Crystal record: GeSc4STe6 (P-3m1)

GeSc4STe6 was modelled from GeBi4STe6 (P-3m1; itself a constructed crystal) by replacing Bi by Sc.

VASP relaxed the cell in r2SCAN+rVV10, with PBE PAW potentials (S, Sc_sv, Ge_d, Te), a 500 eV cutoff, Gaussian smearing of 0.1 eV. That geometry also served for the hybrid HSE06 (VASP). A copy was also relaxed with rev-vdW-DF2 (Quantum ESPRESSO).

Computing times, on virtual CPUs of a shared Intel Xeon server
Method | k-points | One run
r2SCAN+rVV10 (VASP) | 10×10×2 | not given
rev-vdW-DF2 (Quantum ESPRESSO) | 10×10×2 | 6.2 min on 16 CPUs
HSE06 (VASP) | 6×6×1 | not given
One run is the wall time to compute the 12-atom cell from scratch, at fixed geometry with those k-points, plus any analysis of its bands, orbitals and charges, which differs between methods.

Spin-orbit coupling is left out of the properties listed below, though the crystal holds Te. The formation energy's elemental references include the S8 molecule.

Property | r2SCAN+rVV10 | HSE06 | rev-vdW-DF2
Band gap (eV) | 0.27 | 0.62 | 0.10
Formation energy (eV/atom) | −1.236 | n/a | −1.122
Volume per atom (Å³) | 27.95 | n/a | 27.64

The crystal is trigonal (P-3m1). Its primitive cell in fractional coordinates:
a, b, c = 4.06, 4.06, 23.495 Å; α, β, γ = 90°, 90°, 120°
S 0 0 0.5
Ge 0 0 0
Te 0 0 0.2249
Te 0 0 0.7751
Te 0.3333 0.6667 0.6345
Te 0.6667 0.3333 0.3655
Te 0.3333 0.6667 0.9247
Te 0.6667 0.3333 0.0753
Sc 0.3333 0.6667 0.1581
Sc 0.6667 0.3333 0.8419
Sc 0.3333 0.6667 0.4335
Sc 0.6667 0.3333 0.5665

Ge has 6 Te at 2.94 Å.